Relaxed point defects in MgCsI3 (P63/mmc)

Each is one defect in a periodic cell, named by the atoms that it adds and removes. Nearby atoms may have rearranged, and its site needn't be the most stable one. Unless it was free, the lattice is the bulk crystal's, which may come from another functional.

I in place of one Mg atom (Cs10I31Mg9, charge -2, atomic moments summing to 0.7 μB), relaxed in r2SCAN+rVV10:
50
Lattice="4.0822 -7.0705 6.942 12.2465 7.0705 0 0 14.141 6.942" pbc="T T T"
Cs 3.961 2.366 1.622
I 6.079 5.937 1.629
I 8.092 2.346 1.79
I 12.272 9.48 1.964
I 10.152 5.863 2.062
I 2.461 -0.949 2.753
Mg 4.085 7.159 3.342
Mg 8.097 -0.019 3.457
Mg 12.194 7.13 3.521
I 2.087 8.387 4.94
Cs 4.217 11.816 4.927
I 4.088 4.805 4.995
I 6.117 8.311 5.032
I 6.042 1.13 5.12
Cs 12.206 11.869 5.143
I 8.127 -2.343 5.204
I 10.112 1.198 5.186
Cs 8.153 4.797 5.216
I 8.174 11.809 5.244
I 10.166 8.334 5.419
I 10.216 15.277 5.402
I 12.187 4.815 5.513
Cs 4.102 -2.74 5.555
I 14.134 8.531 5.566
Mg 4.023 7.18 6.779
Mg 8.108 0.027 6.864
I 1.177 11.991 6.962
Mg 8.164 14.125 7.014
Mg 12.203 7.205 7.106
I 14.118 13.161 8.215
Cs 4.181 2.336 8.359
I 6.057 5.931 8.404
I 8.21 2.413 8.5
I 4.049 9.436 8.54
I 6.119 -1.118 8.582
Cs 12.451 2.268 8.603
Cs 8.103 9.419 8.696
I 6.162 12.913 8.651
I 10.205 5.993 8.824
I 14.264 5.999 8.807
I 10.148 12.923 8.766
I 12.221 9.502 8.951
Cs 12.099 16.403 9.011
Mg 4.031 7.174 10.399
Mg 12.259 7.14 10.555
I 3.565 4.521 11.203
I 6.207 8.193 11.88
I 14.213 15.283 12.032
I 10.22 8.285 12.283
Cs 12.228 11.869 12.308

Cs in place of one I atom (Cs11I29Mg10, charge +2), relaxed in r2SCAN+rVV10:
50
Lattice="4.0822 -7.0705 6.942 12.2465 7.0705 0 0 14.141 6.942" pbc="T T T"
I 1.965 -0.968 1.71
Cs 4.466 2.419 1.696
I 10.26 6.083 1.72
Cs 12.185 9.85 1.743
I 6.111 5.91 1.77
Mg 8.177 0.021 3.47
Mg 4.085 7.04 3.528
Mg 12.226 6.629 3.678
Cs 4.152 -2.159 4.824
I 1.933 1.221 5.027
I 10.297 8.276 5.038
Cs 4.146 11.769 5.145
I 8.128 -2.347 5.196
I 10.192 1.135 5.232
I 6.137 1.176 5.193
I 2.081 8.24 5.235
I 6.115 8.242 5.236
I 8.205 11.804 5.161
I 10.195 15.31 5.167
I 4.059 4.73 5.283
Cs 8.083 4.689 5.292
I 14.379 1.198 5.383
I 12.268 4.554 5.372
Cs 12.273 11.996 5.603
Mg 8.164 -0.033 6.93
Mg 12.232 7.113 6.945
Mg 8.2 14.169 6.905
Mg 4.09 7.105 6.974
Cs 4.074 2.346 8.605
I 14.294 5.924 8.616
I 10.198 5.978 8.627
I 12.294 9.401 8.637
I 6.168 13.015 8.602
I 6.147 -1.277 8.699
I 8.001 2.292 8.687
I 6.134 6.029 8.737
I 4.038 9.494 8.701
Cs 8.158 9.477 8.668
I 10.164 12.944 8.704
Cs 12.245 16.398 8.652
I 8.313 16.518 8.67
Cs 11.835 2.389 8.778
I 14.316 13.048 8.775
Mg 12.23 7.08 10.417
Mg 4.109 7.175 10.403
I 4.116 4.571 11.97
I 10.214 8.251 12.12
Cs 12.184 11.752 12.075
I 6.031 8.312 12.349
Mg 16.316 13.705 13.649

Cs in place of one I atom (Cs11I29Mg10, charge +1, atomic moments summing to 0.3 μB), loosely relaxed in r2SCAN+rVV10:
50
Lattice="4.0822 -7.0705 6.942 12.2465 7.0705 0 0 14.141 6.942" pbc="T T T"
Cs 12.186 10.112 1.638
Cs 4.347 2.285 1.697
I 10.039 5.544 1.758
I 6.05 5.889 1.797
Mg 12.235 6.752 3.215
Mg 4.132 7.103 3.61
I 1.944 1.318 4.748
Cs 4.085 -2.146 4.823
I 10.28 8.355 4.811
I 8.183 11.853 5.033
I 10.176 15.329 5.127
I 6.138 1.178 5.24
I 10.181 1.164 5.211
Cs 8.164 4.726 5.23
I 12.285 4.726 5.176
Cs 4.11 11.803 5.217
I 8.109 -2.317 5.251
I 4.1 4.756 5.337
I 6.158 8.248 5.321
I 2.126 8.28 5.342
Cs 12.295 12.017 5.541
I 14.341 1.236 5.558
Mg 12.205 7.215 6.692
Mg 8.179 14.123 6.87
Mg 8.175 0.023 6.969
Mg 4.131 7.062 7.091
Mg 12.189 20.854 7.122
I 10.252 6.002 8.486
I 14.264 6.098 8.457
I 12.255 9.447 8.497
I 2.151 12.602 8.598
I 6.173 12.911 8.591
I 8.131 2.33 8.744
Cs 11.937 2.31 8.684
Cs 4.091 2.442 8.698
Cs 8.162 9.426 8.694
I 10.164 12.943 8.669
I 8.14 16.381 8.663
Cs 12.247 16.384 8.74
I 6.16 -1.101 8.797
I 6.138 5.906 8.856
I 4.176 9.341 8.877
I 14.304 13.024 8.855
Mg 12.216 7.149 10.304
Mg 8.148 14.112 10.413
Mg 4.115 7.097 10.611
I 4.055 4.674 12.134
I 10.224 8.269 12.065
Cs 12.226 11.799 12.176
I 6.031 8.312 12.509

Mg in place of one I atom (Cs10I29Mg11, charge +1), relaxed in r2SCAN+rVV10:
50
Lattice="4.0822 -7.0705 6.942 12.2465 7.0705 0 0 14.141 6.942" pbc="T T T"
I 2.011 -1.056 1.702
Cs 4.299 2.291 1.691
I 10.179 6.032 1.713
Mg 12.242 10.006 1.737
I 6.059 5.824 1.769
Mg 12.218 7.09 3.439
Mg 4.067 6.968 3.538
Cs 4.076 -2.237 4.887
I 2.002 1.214 5.117
I 12.21 4.755 5.115
I 10.247 8.326 5.138
I 10.228 15.251 5.139
I 6.135 1.114 5.217
I 10.189 1.141 5.233
Cs 8.147 4.71 5.238
I 2.049 8.18 5.223
I 6.099 8.222 5.212
Cs 4.081 11.791 5.192
I 8.162 11.773 5.182
I 14.331 1.307 5.286
I 4.106 4.694 5.317
Cs 12.278 11.854 5.53
Mg 8.154 -0.099 6.924
Mg 16.3 0.006 6.93
Mg 12.248 7.037 6.859
Mg 8.201 14.137 6.898
Mg 4.101 7.071 6.991
I 14.324 5.657 8.578
I 10.243 5.875 8.607
I 12.358 9.292 8.645
I 6.181 12.965 8.622
I 6.078 -1.467 8.71
I 8.015 2.189 8.692
Cs 4.085 2.336 8.702
Cs 12.002 2.299 8.695
I 4.071 9.444 8.677
Cs 8.184 9.433 8.656
I 10.204 12.934 8.672
I 8.258 16.471 8.658
Cs 12.255 16.501 8.669
I 6.132 5.952 8.77
I 14.323 13.014 8.78
Mg 12.264 6.985 10.391
Mg 8.189 14.132 10.404
Mg 4.102 7.149 10.469
I 10.249 8.229 12.097
I 8.179 11.772 12.112
Cs 12.261 11.781 12.114
I 4.085 4.77 12.179
I 6.077 8.36 12.259

Mg in place of one I atom (Cs10I29Mg11, charge +3), relaxed in r2SCAN+rVV10:
50
Lattice="4.0822 -7.0705 6.942 12.2465 7.0705 0 0 14.141 6.942" pbc="T T T"
I 2.079 -0.921 1.719
I 10.303 5.79 1.703
Cs 4.463 2.172 1.757
I 5.919 5.778 1.764
Mg 12.315 6.818 3.509
Mg 4.212 7.075 3.659
I 10.675 9.082 3.917
Cs 4.319 -2.162 4.853
Cs 8.026 4.605 5.089
I 10.135 15.351 5.142
I 2 1.075 5.25
I 6.208 1.13 5.2
I 10.376 1.131 5.175
I 2.094 8.28 5.227
Cs 4.134 11.785 5.236
I 8.137 11.83 5.186
I 4.007 4.737 5.257
I 11.992 4.789 5.307
I 6.213 8.239 5.278
Cs 12.357 12.071 5.59
I 14.702 2.065 6.518
Mg 8.354 0 6.76
Mg 0.049 13.918 6.879
Mg 8.2 14.135 6.924
Mg 4.082 7.084 6.98
Mg 12.417 6.948 7.07
Cs 12.219 16.431 8.507
Cs 3.931 2.474 8.632
I 6.213 5.812 8.569
I 10.182 5.976 8.625
I 12.187 9.335 8.568
I 6.224 12.892 8.61
I 5.801 -2.438 8.671
I 7.778 2.019 8.667
Cs 11.576 2.355 8.731
Mg 15.652 3.452 8.692
I 10.228 12.926 8.653
I 8.274 16.456 8.664
I 14.374 5.911 8.808
I 4.044 9.391 8.775
Cs 8.139 9.458 8.759
I 14.313 13.093 8.84
Mg 4.384 6.961 10.264
Mg 8.24 14.105 10.356
Mg 12.082 7.113 10.503
I 3.966 4.76 12.064
Cs 12.15 11.669 12.099
I 8.198 11.794 12.143
I 6.063 8.206 12.151
I 10.148 8.247 12.185

Mg in place of one I atom (Cs10I29Mg11, charge -1), relaxed in r2SCAN+rVV10:
50
Lattice="4.0822 -7.0705 6.942 12.2465 7.0705 0 0 14.141 6.942" pbc="T T T"
I 2.025 -0.804 1.685
Cs 4.175 2.32 1.727
I 6.078 5.815 1.658
I 10.213 6.275 1.703
Mg 12.219 9.966 1.749
Mg 4.023 6.937 3.389
Mg 12.296 7.709 3.56
Cs 3.967 -2.435 4.892
I 6.052 8.192 5.038
I 4.096 4.623 5.085
Cs 8.215 4.773 5.09
I 12.206 4.854 5.125
I 1.992 8.08 5.108
I 6.16 1.103 5.176
I 10.175 1.189 5.255
Cs 3.99 11.862 5.274
I 10.259 15.169 5.3
I 8.148 11.704 5.398
Cs 12.248 11.538 5.524
I 10.116 8.194 5.634
I 2.193 1.039 5.69
Mg 4.037 -6.377 6.846
Mg 4.084 6.978 6.8
Mg 8.133 -0.096 6.885
Mg 8.224 14.092 7.036
Mg 12.246 6.926 7.062
I 4.046 9.395 8.399
I 6.126 5.835 8.497
I 14.366 12.823 8.532
I 6.06 -1.415 8.573
I 8.017 2.205 8.625
Cs 12.089 2.279 8.562
Cs 12.254 16.888 8.571
Cs 8.201 9.413 8.719
I 6.193 12.934 8.734
I 8.262 16.493 8.705
I 14.289 5.502 8.845
I 10.282 12.965 8.763
Cs 4.087 2.304 8.85
I 10.252 5.715 8.863
I 12.317 9.215 8.918
Mg 4.082 7.062 10.258
Mg 8.222 14.121 10.441
Mg 12.278 6.877 10.575
I 6.187 8.287 11.749
I 14.16 15.351 11.683
I 8.234 11.748 12.128
I 4.091 4.89 12.157
Cs 12.355 11.856 12.208
I 10.268 8.176 12.269

Mg in place of one I atom (Cs10I29Mg11, charge -3), relaxed in r2SCAN+rVV10:
50
Lattice="4.0822 -7.0705 6.942 12.2465 7.0705 0 0 14.141 6.942" pbc="T T T"
Mg 12.152 7.389 0.198
Mg 0.081 2.926 1.448
I 6.125 5.946 1.659
Cs 3.856 2.25 1.776
I 8.014 2.271 1.795
I 10.011 5.601 1.829
Mg 12.216 7.686 3.22
Mg 4.105 7.132 3.376
Mg 8.166 -0.025 3.529
Cs 4.003 -2.404 4.918
I 4.179 4.721 5.035
I 2.031 8.206 5.138
I 6.106 8.272 5.073
I 6.126 1.143 5.22
I 10.137 1.257 5.218
Cs 8.235 4.773 5.219
Cs 4.003 11.804 5.189
I 8.203 -2.343 5.265
I 12.262 4.808 5.332
Cs 12.253 11.645 5.254
I 8.119 11.788 5.363
I 10.194 15.305 5.38
I 10.088 8.274 5.587
I 2.186 1.185 5.661
Mg 4.115 6.996 6.815
Mg 8.162 0.056 6.963
Mg 12.251 7.059 7.034
Mg 8.164 14.099 7.052
Cs 12.708 2.192 8.435
I 6.12 5.821 8.518
I 4.118 9.327 8.453
I 14.353 12.837 8.451
Cs 12.229 16.632 8.545
I 8.199 2.448 8.63
I 2.19 12.849 8.593
I 6.176 -1.09 8.67
Cs 8.186 9.406 8.738
Cs 4.097 2.299 8.825
I 6.186 12.865 8.768
I 10.257 13.007 8.785
I 10.217 5.845 8.861
I 12.201 9.435 8.917
I 14.21 5.882 8.958
Mg 4.064 7.055 10.348
Mg 12.2 7.058 10.552
I 14.07 15.286 11.652
I 6.212 8.23 11.808
I 4.047 4.762 12.067
Cs 12.276 11.8 12.241
I 10.193 8.227 12.297

Mg in place of one I atom (Cs10I29Mg11, charge +2, atomic moments summing to 0.3 μB), relaxed in r2SCAN+rVV10:
50
Lattice="4.0822 -7.0705 6.942 12.2465 7.0705 0 0 14.141 6.942" pbc="T T T"
Mg 0.071 -0.03 0.148
Cs 4.291 2.058 1.699
I 10.133 5.893 1.674
Mg 11.863 9.882 1.715
I 5.857 5.738 1.786
Mg 12.344 7.025 3.289
Mg 4.207 7.075 3.702
I 10.544 9.081 4.104
Cs 4.286 -2.119 4.91
I 2.045 1.126 5.126
Cs 8.054 4.664 5.069
I 11.957 4.927 5.122
I 10.173 15.332 5.094
I 6.233 1.172 5.19
I 10.359 1.159 5.18
I 8.073 11.85 5.205
I 4.011 4.751 5.32
I 6.221 8.228 5.304
I 2.124 8.314 5.295
Cs 4.11 11.851 5.265
Cs 12.357 12.084 5.525
I 14.562 2.077 6.276
Mg 8.343 0.002 6.772
Mg 8.195 14.156 6.886
Mg 12.475 6.936 6.971
Mg 4.106 7.079 7.058
I 10.165 5.983 8.55
I 12.238 9.314 8.49
I 6.233 12.915 8.627
I 10.241 12.968 8.634
I 8.216 16.457 8.639
Cs 12.196 16.535 8.577
I 5.72 -2.381 8.691
I 7.795 2.014 8.702
Cs 3.914 2.42 8.701
Cs 11.622 2.378 8.717
I 14.265 5.688 8.715
I 6.203 5.793 8.676
I 2.102 12.795 8.663
I 4.157 9.362 8.844
Cs 8.193 9.465 8.751
I 14.315 13.122 8.893
Mg 8.248 14.126 10.347
Mg 4.387 6.998 10.389
Mg 12.162 7.043 10.392
I 10.212 8.288 12.105
I 8.205 11.811 12.122
I 3.961 4.878 12.184
Cs 12.206 11.718 12.168
I 6.102 8.275 12.279

Mg in place of one I atom (Cs10I29Mg11, charge -2, atomic moments summing to 0.3 μB), relaxed in r2SCAN+rVV10:
50
Lattice="4.0822 -7.0705 6.942 12.2465 7.0705 0 0 14.141 6.942" pbc="T T T"
Mg 12.279 9.903 1.572
I 2.111 -1.051 1.683
I 6.115 5.914 1.671
Cs 4.053 2.298 1.801
I 8.153 2.325 1.779
I 10.087 5.889 1.779
Mg 4.071 7.062 3.392
Mg 12.261 7.66 3.387
Mg 8.185 -0.016 3.518
Cs 3.964 -2.448 4.927
I 4.166 4.703 5.076
Cs 8.253 4.817 5.146
I 2.009 8.17 5.126
I 6.077 8.265 5.076
I 8.223 -2.352 5.233
I 6.135 1.122 5.207
I 10.141 1.237 5.235
I 12.253 4.865 5.205
Cs 3.973 11.862 5.248
Cs 12.27 11.567 5.344
I 10.219 15.261 5.325
I 8.151 11.762 5.383
I 10.106 8.239 5.617
I 2.189 1.123 5.663
Mg 4.095 7.02 6.821
Mg 8.144 -0.01 6.943
Mg 16.194 0.413 6.994
Mg 8.193 14.108 7.038
Mg 12.259 7.016 7.061
Cs 12.389 2.247 8.39
I 4.035 9.397 8.447
I 6.117 5.868 8.541
I 14.361 12.841 8.498
I 6.162 -1.244 8.645
I 8.104 2.346 8.629
Cs 12.226 16.787 8.587
Cs 8.185 9.4 8.737
Cs 4.099 2.301 8.826
I 10.26 5.759 8.844
I 6.184 12.914 8.763
I 10.263 13.001 8.78
I 14.272 5.695 8.895
I 12.257 9.34 8.918
Mg 4.059 7.082 10.299
Mg 12.259 6.962 10.546
I 14.074 15.281 11.655
I 6.165 8.288 11.784
I 4.051 4.853 12.127
Cs 12.306 11.817 12.235
I 10.225 8.194 12.26

Mg in place of one Cs atom (Cs9I30Mg11, charge +1), relaxed in r2SCAN+rVV10:
50
Lattice="4.0822 -7.0705 6.942 12.2465 7.0705 0 0 14.141 6.942" pbc="T T T"
Cs 4.158 2.377 1.536
I 0.283 2.385 1.68
I 5.976 5.827 1.788
I 10.09 6.177 1.795
Mg 12.287 7.114 3.342
Mg 3.973 7.217 3.386
I 2.329 0.772 5.132
Cs 8.117 4.583 5.112
I 11.995 4.879 5.147
I 10.169 15.158 5.129
Cs 4.268 -2.508 5.158
I 8.127 -2.302 5.184
I 10.242 1.128 5.185
I 6.201 1.283 5.184
I 6.064 7.883 5.229
I 2.083 8.378 5.218
I 10.789 8.962 5.18
I 7.838 11.696 5.206
Cs 3.967 11.83 5.232
I 14.339 1.37 5.257
I 3.353 4.571 5.335
Mg 13.286 10.187 5.86
Mg 4.062 -7.008 6.916
Mg 8.166 0.043 6.913
Mg 8.123 14.135 6.903
Mg 12.314 7.015 6.971
Mg 3.917 7.107 7.022
I 12.708 9.595 8.497
I 6.091 -1.035 8.625
Cs 12.182 2.435 8.559
I 8.292 2.45 8.647
I 5.916 5.788 8.65
I 10.107 6.284 8.558
I 1.924 12.852 8.617
I 10.091 12.904 8.616
I 8.224 16.525 8.62
Cs 12.138 16.527 8.583
I 14.177 5.772 8.683
I 4.135 9.46 8.662
Cs 8.026 9.575 8.714
I 6.036 13.117 8.663
I 14.13 13.233 8.79
Cs 4.264 2.322 8.925
Mg 4.017 7.122 10.429
Mg 8.169 14.175 10.363
Mg 12.222 6.862 10.481
I 10.281 8.363 12.023
I 6.165 8.138 12.084
I 3.878 4.783 12.184
Cs 12.214 11.836 12.192
